Relaxed surfaces of ZrCr4N5 (I4/m)

Miller indices refer to the conventional cell with roughly a = 6.6 Å, c = 4.2 Å. A slab's termination, or an adsorbate's site, needn't be the most stable one. Unless it was free, the lattice is the bulk crystal's, which may come from another functional.

A (001) slab (40 Cr, 50 N and 10 Zr atoms), relaxed in PBEsol:
100
Lattice="9.363 0 0 -0.0195 9.3112 0 0 0 23.481" pbc="T T F"
N 4.681 0 7.447
N -0.01 4.656 7.447
Zr 0 0 7.517
N 1.949 0.959 7.484
N 8.412 1.979 7.533
N 5.623 2.677 7.533
N 2.722 3.697 7.484
Zr 4.672 4.656 7.517
N 6.621 5.614 7.484
N 3.721 6.634 7.533
N 0.932 7.332 7.533
N 7.394 8.353 7.484
Cr 6.62 0.985 7.638
Cr 3.691 1.857 7.618
Cr 0.981 2.798 7.618
Cr 7.414 3.67 7.638
Cr 1.929 5.641 7.638
Cr 8.363 6.513 7.618
Cr 5.653 7.454 7.618
Cr 2.723 8.326 7.638
N 0 0 9.557
Zr 4.681 0 9.627
N 6.636 0.949 9.638
Cr 1.98 0.993 9.551
Cr 8.354 1.875 9.629
N 3.737 1.992 9.61
N 0.935 2.663 9.61
Cr 5.68 2.781 9.629
Cr 2.691 3.662 9.551
N 7.398 3.707 9.638
Zr -0.01 4.656 9.627
N 4.672 4.656 9.557
N 1.945 5.604 9.638
Cr 6.652 5.649 9.551
Cr 3.663 6.531 9.629
N 8.409 6.648 9.61
N 5.606 7.319 9.61
Cr 0.989 7.436 9.629
Cr 7.363 8.318 9.551
N 2.707 8.363 9.638
Zr 0 0 11.741
N 4.681 0 11.741
N 1.956 0.938 11.741
Cr 6.655 1.009 11.741
Cr 3.653 1.897 11.741
N 8.428 1.982 11.741
N 5.607 2.674 11.741
Cr 1.018 2.759 11.741
Cr 7.38 3.646 11.741
N 2.716 3.718 11.741
N -0.01 4.656 11.741
Zr 4.672 4.656 11.741
N 6.627 5.594 11.741
Cr 1.963 5.665 11.741
N 3.737 6.638 11.741
Cr 8.325 6.553 11.741
N 0.916 7.329 11.741
Cr 5.69 7.414 11.741
Cr 2.689 8.302 11.741
N 7.388 8.373 11.741
N 6.636 0.949 13.843
N 7.398 3.707 13.843
N 1.945 5.604 13.843
N 2.707 8.363 13.843
N 0 0 13.924
Zr 4.681 0 13.854
Cr 1.98 0.993 13.93
Cr 8.354 1.875 13.852
N 3.737 1.992 13.871
N 0.935 2.663 13.871
Cr 5.68 2.781 13.852
Cr 2.691 3.662 13.93
Zr -0.01 4.656 13.854
N 4.672 4.656 13.924
Cr 6.652 5.649 13.93
Cr 3.663 6.531 13.852
N 8.409 6.648 13.871
N 5.606 7.319 13.871
Cr 0.989 7.436 13.852
Cr 7.363 8.318 13.93
Cr 6.62 0.985 15.843
Cr 7.414 3.67 15.843
Cr 1.929 5.641 15.843
Cr 2.723 8.326 15.843
Cr 3.691 1.857 15.863
N 8.412 1.979 15.948
N 5.623 2.677 15.948
Cr 0.981 2.798 15.863
Cr 8.363 6.513 15.863
N 3.721 6.634 15.948
N 0.932 7.332 15.948
Cr 5.653 7.454 15.863
Zr 0 0 15.964
N 4.681 0 16.034
N 1.949 0.959 15.997
N 2.722 3.697 15.997
N -0.01 4.656 16.034
Zr 4.672 4.656 15.964
N 6.621 5.614 15.997
N 7.394 8.353 15.997

A (310) slab (24 Cr, 30 N and 6 Zr atoms), relaxed in PBEsol:
60
Lattice="4.2405 0 0 2.1203 10.4478 0 0 0 25.6605" pbc="T T F"
N 4.241 2.193 7.53
N 4.241 6.201 7.508
Zr 4.241 0.01 7.631
N 2.12 8.266 7.618
N 4.241 10.406 7.594
N 2.12 4.215 7.706
Cr 4.241 4.15 7.722
Cr 2.12 6.278 7.681
Cr 4.241 8.205 7.728
Cr 2.12 2.279 7.777
N 2.12 2.006 9.608
Cr 4.241 2.145 9.59
N 4.241 0.04 9.74
Cr 2.12 4.044 9.689
N 4.241 4.079 9.693
Zr 4.241 6.24 9.722
N 2.12 6.259 9.698
N 4.241 8.419 9.678
Cr 2.12 8.454 9.69
Cr 4.241 10.357 9.737
N 2.12 8.282 11.68
Cr 2.12 10.308 11.746
Zr 2.12 2.066 11.784
N 4.241 2.05 11.799
N 2.12 4.23 11.771
Cr 4.241 4.253 11.791
Cr 2.12 6.168 11.83
Cr 4.241 8.394 11.757
N 4.241 10.343 11.819
N 4.241 6.292 11.923
N 4.241 4.096 13.737
N 4.241 0.045 13.841
Cr 2.12 4.22 13.83
Cr 2.12 0.081 13.915
Cr 4.241 1.995 13.904
Cr 4.241 6.135 13.869
N 2.12 6.158 13.89
Zr 2.12 8.323 13.876
N 4.241 8.339 13.861
N 2.12 2.107 13.981
Cr 4.241 0.032 15.924
Zr 4.241 4.149 15.939
N 4.241 10.349 15.921
Cr 2.12 1.936 15.972
N 4.241 1.969 15.983
N 2.12 4.129 15.962
Cr 2.12 6.344 15.97
N 4.241 6.309 15.968
Cr 4.241 8.243 16.07
N 2.12 8.382 16.052
Cr 4.241 2.184 17.932
Cr 4.241 6.238 17.94
Cr 2.12 8.11 17.885
N 2.12 2.123 18.044
Cr 2.12 4.111 17.98
N 2.12 6.173 17.954
Zr 4.241 10.379 18.029
N 4.241 8.195 18.13
N 2.12 10.429 18.066
N 4.241 4.187 18.152

A (112) slab (24 Cr, 30 N and 6 Zr atoms), relaxed in PBEsol:
60
Lattice="5.1157 0 0 0.0179 9.3629 0 0 0 26.2969" pbc="T T F"
N 3.612 8.082 7.646
N 4.491 2.017 7.917
Cr 3.828 3.678 7.994
Zr 0.04 0.047 8.222
N 0.015 4.875 8.266
Cr 4.385 6.665 8.407
N 0.966 7.415 8.747
N 1.836 0.948 9.146
Cr 0.884 2.687 9.075
N 2.462 3.778 9.237
Cr 1.485 5.616 9.23
Cr 2.601 8.349 9.261
Cr 3.402 1.944 9.667
N 3.364 6.665 9.974
N 4.328 0.034 10.086
Zr 4.187 4.675 10.398
Cr 0.132 7.355 10.568
N 5.077 2.698 10.747
Cr 0.92 1.024 10.913
N 0.914 5.598 11.145
N 1.592 8.427 11.329
Cr 1.57 3.639 11.573
N 2.548 1.985 11.731
Cr 2.401 6.658 11.874
Zr 3.419 0.009 12.059
N 3.303 4.681 12.295
N 4.252 7.412 12.546
Cr 4.229 2.708 12.743
N 0.081 0.94 12.939
Cr 5.006 5.706 13.096
Cr 0.86 8.348 13.2
N 0.651 3.751 13.357
Cr 1.619 1.983 13.553
N 1.613 6.642 13.75
N 2.545 0.01 14.001
Zr 2.429 4.682 14.237
Cr 3.465 7.396 14.422
N 3.3 2.706 14.565
Cr 4.278 1.052 14.723
N 4.274 5.627 14.967
N 4.952 8.456 15.151
Cr 4.928 3.667 15.382
N 0.771 1.993 15.549
Cr 0.617 6.699 15.728
Zr 1.661 0.016 15.898
N 1.52 4.657 16.209
N 2.501 7.389 16.322
Cr 2.446 2.747 16.629
Cr 3.265 5.705 17.035
N 3.386 0.913 17.059
N 4.012 3.743 17.15
Cr 4.381 8.438 17.066
Cr 4.964 2.004 17.221
N 4.899 6.639 17.549
Cr 1.481 7.389 17.889
N 0.736 9.179 18.03
Zr 0.692 4.644 18.074
Cr 2.02 1.014 18.302
N 1.357 2.674 18.379
N 2.254 5.972 18.65
